Relaxed structures from a DFT study of AlH2(acac) adsorbed on Al/Sc-terminated Al3Sc(111)

They can include metastable forms and reference structures, such as a clean host or a free molecule. Learned potentials proposed many of the starting structures, and made any amorphous part.

A slab (Al49C5H9O2Sc16), relaxed in rev-vdW-DF2 with the first 32 atoms held:
81
Lattice="11.5808 0 0 -5.7904 10.0292 0 0 0 25" pbc="T T F"
Sc 0 0 6
Al 2.895 0 6
Sc 5.79 0 6
Al 8.686 0 6
Al -1.448 2.507 6
Al 1.448 2.507 6
Al 4.343 2.507 6
Al 7.238 2.507 6
Sc -2.895 5.015 6
Al 0 5.015 6
Sc 2.895 5.015 6
Al 5.79 5.015 6
Al -4.343 7.522 6
Al -1.448 7.522 6
Al 1.448 7.522 6
Al 4.343 7.522 6
Al 1.448 0.836 8.364
Al 4.343 0.836 8.364
Al 7.238 0.836 8.364
Al 10.133 0.836 8.364
Sc 0 3.343 8.364
Al 2.895 3.343 8.364
Sc 5.79 3.343 8.364
Al 8.686 3.343 8.364
Al -1.448 5.85 8.364
Al 1.448 5.85 8.364
Al 4.343 5.85 8.364
Al 7.238 5.85 8.364
Sc -2.895 8.358 8.364
Al 0 8.358 8.364
Sc 2.895 8.358 8.364
Al 5.79 8.358 8.364
Sc 2.899 1.664 10.698
Sc 8.684 1.681 10.719
Al -1.448 4.17 10.721
Al -2.906 6.702 10.745
Sc 5.797 6.686 10.686
Al -1.471 9.199 10.747
Al 1.45 9.217 10.727
Al 0.003 1.708 10.773
Al 5.787 1.725 10.764
Al 1.438 4.168 10.774
Al 4.341 4.173 10.778
Al 7.196 4.16 10.758
Al 2.905 6.696 10.776
Al -4.306 9.172 10.761
Al 4.307 9.174 10.772
Sc -0.012 6.704 10.9
Sc 8.691 4.99 13.031
Sc -5.78 10.01 13.038
Sc 5.798 0.029 13.063
Al 8.709 0.021 13.205
Al 1.45 2.434 13.197
Al -1.421 2.495 13.225
Al 4.366 2.518 13.227
Al 0.048 4.895 13.178
Sc 2.863 4.998 13.17
Al 5.8 4.986 13.214
Al 4.394 7.517 13.171
Al 7.235 7.503 13.186
Al 1.611 7.646 13.206
Al -2.894 10.022 13.216
Al 7.219 2.533 13.251
Al -1.577 7.588 13.335
O 1.364 7.201 15.047
C 1.241 5.747 15.094
H 0.12 9.72 15.083
H 3.425 5.306 15.288
O -1.301 7.323 15.325
H 8.245 5.559 15.517
C -0.048 5.293 15.644
C -1.223 5.985 15.714
C 2.442 5.168 15.816
Al 0.156 8.299 15.878
H 2.31 4.098 16.022
H -0.07 4.259 16
C -2.499 5.427 16.242
H -2.405 4.363 16.492
H 2.602 5.704 16.767
H -2.821 5.988 17.135
H 0.287 8.367 17.453

A slab (Al49C5H9O2Sc16), relaxed in rev-vdW-DF2 with the first 32 atoms held:
81
Lattice="11.5808 0 0 -5.7904 10.0292 0 0 0 25" pbc="T T F"
Sc 0 0 6
Al 2.895 0 6
Sc 5.79 0 6
Al 8.686 0 6
Al -1.448 2.507 6
Al 1.448 2.507 6
Al 4.343 2.507 6
Al 7.238 2.507 6
Sc -2.895 5.015 6
Al 0 5.015 6
Sc 2.895 5.015 6
Al 5.79 5.015 6
Al -4.343 7.522 6
Al -1.448 7.522 6
Al 1.448 7.522 6
Al 4.343 7.522 6
Al 1.448 0.836 8.364
Al 4.343 0.836 8.364
Al 7.238 0.836 8.364
Al 10.133 0.836 8.364
Sc 0 3.343 8.364
Al 2.895 3.343 8.364
Sc 5.79 3.343 8.364
Al 8.686 3.343 8.364
Al -1.448 5.85 8.364
Al 1.448 5.85 8.364
Al 4.343 5.85 8.364
Al 7.238 5.85 8.364
Sc -2.895 8.358 8.364
Al 0 8.358 8.364
Sc 2.895 8.358 8.364
Al 5.79 8.358 8.364
Al 0.002 1.683 10.741
Sc 2.881 1.672 10.686
Al -1.442 4.188 10.739
Al 7.22 4.199 10.73
Sc -0.012 6.676 10.705
Sc 5.787 6.696 10.711
Al 4.337 9.181 10.721
Al 5.773 1.685 10.784
Al 1.403 4.157 10.767
Al 4.37 4.16 10.768
Al -2.898 6.739 10.762
Al 2.886 6.725 10.774
Al -4.312 9.176 10.75
Al -1.455 9.189 10.788
Al 1.447 9.184 10.775
Sc 8.689 1.689 10.9
Sc 2.881 4.998 13.038
Sc 5.779 10.006 13.032
Sc -2.91 5.045 13.062
Al 1.452 2.483 13.187
Al 4.293 2.513 13.167
Al 7.071 2.637 13.213
Al -0.015 5.008 13.219
Al 5.752 5.036 13.2
Al -1.474 7.528 13.235
Al 1.443 7.463 13.2
Al 4.319 7.501 13.22
Al -4.328 7.556 13.231
Al 2.838 9.907 13.178
Al -2.919 10.002 13.212
Sc 0.028 10.014 13.176
Al -1.329 2.575 13.325
C 7.435 0.741 15.096
O 7.315 2.195 15.053
H 8.584 4.715 15.086
H 5.252 0.308 15.293
O 9.983 2.308 15.313
H 0.436 0.539 15.503
C 8.724 0.282 15.64
C 9.903 0.969 15.701
C 6.236 0.163 15.818
Al 8.533 3.291 15.875
H 0.573 9.12 16.018
H 2.954 9.278 15.997
C 11.179 0.408 16.227
H 5.293 9.374 16.477
H 6.08 0.694 16.773
H -0.077 0.968 17.12
H 8.412 3.355 17.451

A slab (Al49C5H9O2Sc16), relaxed in rev-vdW-DF2 with the first 32 atoms held:
81
Lattice="11.5808 0 0 -5.7904 10.0292 0 0 0 25" pbc="T T F"
Sc 0 0 6
Al 2.895 0 6
Sc 5.79 0 6
Al 8.686 0 6
Al -1.448 2.507 6
Al 1.448 2.507 6
Al 4.343 2.507 6
Al 7.238 2.507 6
Sc -2.895 5.015 6
Al 0 5.015 6
Sc 2.895 5.015 6
Al 5.79 5.015 6
Al -4.343 7.522 6
Al -1.448 7.522 6
Al 1.448 7.522 6
Al 4.343 7.522 6
Al 1.448 0.836 8.364
Al 4.343 0.836 8.364
Al 7.238 0.836 8.364
Al 10.133 0.836 8.364
Sc 0 3.343 8.364
Al 2.895 3.343 8.364
Sc 5.79 3.343 8.364
Al 8.686 3.343 8.364
Al -1.448 5.85 8.364
Al 1.448 5.85 8.364
Al 4.343 5.85 8.364
Al 7.238 5.85 8.364
Sc -2.895 8.358 8.364
Al 0 8.358 8.364
Sc 2.895 8.358 8.364
Al 5.79 8.358 8.364
Al 0.004 1.683 10.74
Sc 2.883 1.672 10.686
Al -1.44 4.188 10.739
Al 7.221 4.198 10.73
Sc -0.011 6.676 10.704
Sc 5.789 6.695 10.712
Al 4.339 9.181 10.72
Al 5.775 1.684 10.784
Al 1.405 4.156 10.767
Al 4.372 4.16 10.769
Al -2.897 6.738 10.762
Al 2.887 6.724 10.774
Al -4.311 9.176 10.75
Al -1.453 9.188 10.789
Al 1.449 9.184 10.775
Sc 8.691 1.688 10.899
Sc 2.884 4.997 13.038
Sc 5.782 10.006 13.032
Sc -2.909 5.045 13.062
Al 1.455 2.483 13.186
Al 4.296 2.51 13.17
Al 7.075 2.636 13.212
Al -0.012 5.009 13.218
Al 5.755 5.034 13.201
Al -1.472 7.528 13.234
Al 1.446 7.461 13.197
Al 4.321 7.501 13.22
Al -4.326 7.556 13.231
Al 2.841 9.906 13.175
Al -2.915 10.002 13.214
Sc 0.033 10.012 13.176
Al -1.325 2.576 13.322
O 7.329 2.182 15.048
C 7.462 0.727 15.09
H 8.584 4.713 15.085
H 5.281 0.285 15.303
O 9.995 2.317 15.313
H 0.46 0.555 15.52
C 8.754 0.281 15.641
C 9.925 0.979 15.708
C 6.269 0.142 15.819
Al 8.537 3.288 15.873
H 0.612 9.098 16.014
H 2.992 9.279 16.001
C 11.203 0.434 16.245
H 5.322 9.404 16.515
H 6.119 0.668 16.778
H -0.058 1.012 17.129
H 8.41 3.351 17.448

A slab (Al49C5H9O2Sc16), relaxed in rev-vdW-DF2 with the first 32 atoms held:
81
Lattice="11.5808 0 0 -5.7904 10.0292 0 0 0 25" pbc="T T F"
Sc 0 0 6
Al 2.895 0 6
Sc 5.79 0 6
Al 8.686 0 6
Al -1.448 2.507 6
Al 1.448 2.507 6
Al 4.343 2.507 6
Al 7.238 2.507 6
Sc -2.895 5.015 6
Al 0 5.015 6
Sc 2.895 5.015 6
Al 5.79 5.015 6
Al -4.343 7.522 6
Al -1.448 7.522 6
Al 1.448 7.522 6
Al 4.343 7.522 6
Al 1.448 0.836 8.364
Al 4.343 0.836 8.364
Al 7.238 0.836 8.364
Al 10.133 0.836 8.364
Sc 0 3.343 8.364
Al 2.895 3.343 8.364
Sc 5.79 3.343 8.364
Al 8.686 3.343 8.364
Al -1.448 5.85 8.364
Al 1.448 5.85 8.364
Al 4.343 5.85 8.364
Al 7.238 5.85 8.364
Sc -2.895 8.358 8.364
Al 0 8.358 8.364
Sc 2.895 8.358 8.364
Al 5.79 8.358 8.364
Sc 2.912 1.667 10.698
Sc 5.788 6.684 10.694
Al 1.451 9.179 10.729
Al 0.003 1.684 10.761
Al 5.792 1.697 10.755
Sc 8.691 1.691 10.759
Al -1.432 4.192 10.772
Al 1.453 4.168 10.764
Al 4.386 4.159 10.754
Al 7.205 4.177 10.759
Al -2.898 6.702 10.768
Sc 0.005 6.688 10.757
Al 2.903 6.709 10.769
Al -4.321 9.174 10.756
Al -1.485 9.17 10.765
Al 4.313 9.186 10.793
Sc -0.009 10.017 13.045
Al 1.526 2.456 13.066
Al 7.148 2.493 13.145
Sc 2.924 5.011 13.095
Sc 8.69 4.988 13.133
Sc -5.782 10.026 13.082
Al 4.379 2.509 13.226
Al -1.45 2.601 13.162
Al 5.788 4.984 13.218
Al -4.342 7.544 13.226
Al 4.372 7.503 13.196
Al -1.515 7.58 13.181
Al 1.539 7.578 13.248
Al -2.902 10.006 13.237
Al 2.819 9.995 13.193
Al 0.047 5.184 13.28
O 10.067 1.012 14.329
C -1.451 3.798 15.081
O -0.172 4.578 15.084
H 2.474 5.111 15.09
H -2.604 5.73 15.15
Al 1.502 3.774 15.357
C 10.188 1.335 15.678
C -2.493 4.742 15.676
H 8.105 4.256 15.765
C -1.334 2.632 16.019
H 5.352 9.564 16.334
H 3.586 9.556 16.486
C 10.271 0.163 16.59
H -2.167 5.062 16.681
H 1.675 3.077 16.776
H -1.208 2.872 17.082
H 10.363 0.487 17.634

A slab (Al49C5H9O2Sc16), relaxed in rev-vdW-DF2 with the first 32 atoms held:
81
Lattice="11.5808 0 0 -5.7904 10.0292 0 0 0 25" pbc="T T F"
Sc 0 0 6
Al 2.895 0 6
Sc 5.79 0 6
Al 8.686 0 6
Al -1.448 2.507 6
Al 1.448 2.507 6
Al 4.343 2.507 6
Al 7.238 2.507 6
Sc -2.895 5.015 6
Al 0 5.015 6
Sc 2.895 5.015 6
Al 5.79 5.015 6
Al -4.343 7.522 6
Al -1.448 7.522 6
Al 1.448 7.522 6
Al 4.343 7.522 6
Al 1.448 0.836 8.364
Al 4.343 0.836 8.364
Al 7.238 0.836 8.364
Al 10.133 0.836 8.364
Sc 0 3.343 8.364
Al 2.895 3.343 8.364
Sc 5.79 3.343 8.364
Al 8.686 3.343 8.364
Al -1.448 5.85 8.364
Al 1.448 5.85 8.364
Al 4.343 5.85 8.364
Al 7.238 5.85 8.364
Sc -2.895 8.358 8.364
Al 0 8.358 8.364
Sc 2.895 8.358 8.364
Al 5.79 8.358 8.364
Al 0.003 1.683 10.741
Sc 2.882 1.672 10.686
Al -1.441 4.187 10.739
Al 7.221 4.198 10.73
Sc -0.011 6.676 10.705
Sc 5.788 6.696 10.712
Al -4.31 9.175 10.749
Al 4.338 9.181 10.72
Al 5.775 1.684 10.784
Al 1.404 4.157 10.767
Al 4.371 4.16 10.769
Al -2.897 6.738 10.762
Al 2.887 6.725 10.774
Al -1.453 9.188 10.788
Al 1.449 9.184 10.776
Sc 8.691 1.689 10.899
Sc 2.883 4.998 13.039
Sc 5.782 10.006 13.029
Sc -2.909 5.044 13.062
Al 1.454 2.482 13.187
Al 4.295 2.511 13.168
Al 7.073 2.636 13.212
Al -0.013 5.008 13.218
Al 5.754 5.034 13.2
Al -1.473 7.527 13.234
Al 1.445 7.463 13.198
Al 4.321 7.502 13.221
Al -4.326 7.555 13.231
Al 2.842 9.907 13.18
Al -2.916 10.001 13.212
Sc 0.032 10.012 13.177
Al -1.327 2.573 13.326
O 7.323 2.19 15.05
C 7.449 0.735 15.093
H 8.584 4.714 15.085
H 5.266 0.296 15.296
O 9.988 2.314 15.317
H 0.448 0.562 15.527
C 8.74 0.283 15.644
C 9.914 0.977 15.712
C 6.252 0.154 15.818
Al 8.533 3.291 15.875
H 0.593 9.112 16.018
H 2.973 9.28 16.005
C 11.19 0.426 16.248
H 5.309 9.392 16.499
H 6.099 0.686 16.773
H -0.077 0.99 17.142
H 8.408 3.356 17.451
